Relaxed structures from a DFT study of these cases:
- the etch reaction 1/2 Cr2O3(s) + 3 Hacac(g) → Cr(acac)3(g) + 1.5 H2O(g) of bulk Cr2O3 (R-3c)
- a top Cr atom (originally bonded to 5 O) carrying 3 acac (the surface has 3 H on its O atoms) on bare Cr2O3(01-12)
- a top Cr atom (originally bonded to 5 O) carrying 2 acac (the surface has 2 H on its O atoms) on bare Cr2O3(01-12)
- the reaction Cr* + 3 Hacac(g) → Cr vacancy holding 3 H + Cr(acac)3(g) at a top Cr atom (originally bonded to 5 O) on bare Cr2O3(01-12)
- the reaction Cr(acac)3* + 3 H* (on O) → Cr vacancy holding 3 H + Cr(acac)3(g) at a top Cr atom (originally bonded to 5 O) on bare Cr2O3(01-12)
- the reaction Cr(acac)2* + Hacac(g) → Cr(acac)3* + H* (on O) at a top Cr atom (originally bonded to 5 O) on bare Cr2O3(01-12)

They can include metastable forms and reference structures, such as a clean host or a free molecule. Learned potentials proposed many of the starting structures, and made any amorphous part.

A slab (Cr59H3O90, net moment 3 μB), relaxed in r2SCAN+rVV10 with the first 40 atoms held:
152
Lattice="11.2224 0 0 0.7753 11.764 0 0 0 30" pbc="T T F"
O 6.699 0.381 6.001
O 8.781 2.297 6
O 2.366 2.734 6.001
O 4.447 4.649 6.001
O 9.254 5.087 6.001
O 11.336 7.002 6
O 4.92 7.439 6.001
O 7.002 9.354 6
O 11.809 9.793 6
O 2.668 11.708 6
Cr 8.528 0.431 6.454
Cr 0.94 1.505 6.454
Cr 4.194 2.784 6.455
Cr 7.828 3.858 6.454
Cr 11.083 5.137 6.454
Cr 3.494 6.21 6.454
Cr 6.749 7.489 6.454
Cr 10.383 8.564 6.454
Cr 2.415 9.842 6.454
Cr 6.048 10.916 6.454
O 10.481 0.625 7.013
O 4.371 0.895 7.015
O 6.147 2.977 7.014
O 11.26 3.249 7.014
O 1.813 5.33 7.013
O 6.926 5.601 7.015
O 8.702 7.683 7.013
O 2.592 7.954 7.014
O 4.368 10.035 7.013
O 9.481 10.307 7.014
Cr 6.224 1.165 7.738
Cr 9.699 2.325 7.737
Cr 1.89 3.519 7.738
Cr 5.364 4.678 7.737
Cr 8.779 5.871 7.738
Cr 1.031 7.031 7.737
Cr 4.445 8.223 7.737
Cr 7.92 9.383 7.737
Cr 11.334 10.577 7.737
Cr 3.585 11.736 7.737
O 8.145 1.102 8.207
O 1.711 1.55 8.207
O 3.81 3.456 8.206
O 8.601 3.902 8.206
O 10.7 5.807 8.209
O 4.266 6.255 8.205
O 6.367 8.161 8.207
O 11.154 8.61 8.209
O 2.031 10.515 8.205
O 6.821 10.96 8.207
O 5.559 1.51 9.573
O 10.351 1.958 9.572
O 1.224 3.871 9.575
O 6.02 4.309 9.57
O 8.119 6.218 9.576
O 1.683 6.661 9.568
O 3.779 8.574 9.573
O 8.578 9.016 9.575
O 10.67 10.923 9.58
O 4.241 11.372 9.571
Cr 8.821 0.727 10.003
Cr 1.027 1.919 10.003
Cr 4.487 3.08 10.001
Cr 7.918 4.266 10
Cr 11.38 5.439 10.013
Cr 3.575 6.617 10.001
Cr 7.045 7.783 10.002
Cr 10.475 8.968 10.009
Cr 2.708 10.141 10
Cr 6.137 11.32 10.004
O 1.124 0.089 10.693
O 2.899 2.173 10.687
O 8.013 2.437 10.689
O 9.791 4.52 10.694
O 3.681 4.79 10.69
O 5.458 6.873 10.689
O 10.565 7.145 10.694
O 1.125 9.234 10.695
O 6.242 9.494 10.695
O 8.013 11.575 10.693
Cr 3.001 0.348 11.372
Cr 6.428 1.523 11.377
Cr 9.889 2.694 11.376
Cr 2.09 3.889 11.385
Cr 5.554 5.043 11.373
Cr 8.992 6.229 11.391
Cr 1.208 7.404 11.394
Cr 4.648 8.578 11.379
Cr 8.119 9.747 11.381
Cr 11.536 10.936 11.385
O 4.896 0.294 11.812
O 9.686 0.738 11.811
O 0.561 2.656 11.808
O 5.358 3.087 11.804
O 7.453 4.998 11.804
O 1.021 5.46 11.831
O 3.123 7.343 11.803
O 7.916 7.797 11.811
O 10.022 9.689 11.837
O 3.58 10.158 11.802
O 2.318 0.717 13.174
O 7.094 1.143 13.179
O 9.194 3.053 13.168
O 2.78 3.471 13.166
O 4.872 5.388 13.172
O 9.676 5.874 13.194
O 0.613 7.803 13.185
O 5.322 8.2 13.173
O 7.423 10.111 13.174
O 0.98 10.577 13.202
Cr 9.011 1.087 13.64
Cr 1.22 2.306 13.646
Cr 4.692 3.423 13.642
Cr 8.102 4.625 13.625
Cr 3.751 6.929 13.641
Cr 7.243 8.147 13.629
Cr 2.908 10.542 13.613
Cr 6.315 11.684 13.649
Cr 0.442 5.901 13.696
Cr 10.708 9.293 13.651
H 1.961 8.317 13.952
O 2.87 8.669 14.242
O 10.869 1.385 14.342
O 2.268 5.96 14.309
O 7.296 6.331 14.334
O 4.764 1.615 14.378
O 6.546 3.702 14.356
O 0.433 4.013 14.37
O 9.109 8.412 14.387
O 4.747 10.749 14.367
O 9.874 11.029 14.371
Cr 3.076 0.748 14.938
Cr 6.719 1.82 14.93
Cr 9.977 3.125 14.913
Cr 2.399 4.176 14.906
Cr 5.629 5.439 14.929
Cr 9.185 6.506 14.918
Cr 4.942 8.857 14.921
Cr 8.192 10.159 14.923
Cr 11.791 11.315 14.924
O 8.552 1.876 15.374
O 2.119 2.288 15.387
O 4.23 4.203 15.38
O 8.98 4.656 15.379
O 4.683 7.012 15.373
O 6.749 8.922 15.371
O 2.404 11.284 15.369
O 7.241 11.714 15.383
O 11.014 6.516 15.501
O 11.549 9.434 15.515
H 1.234 9.111 15.626
H 11.324 7.417 15.676
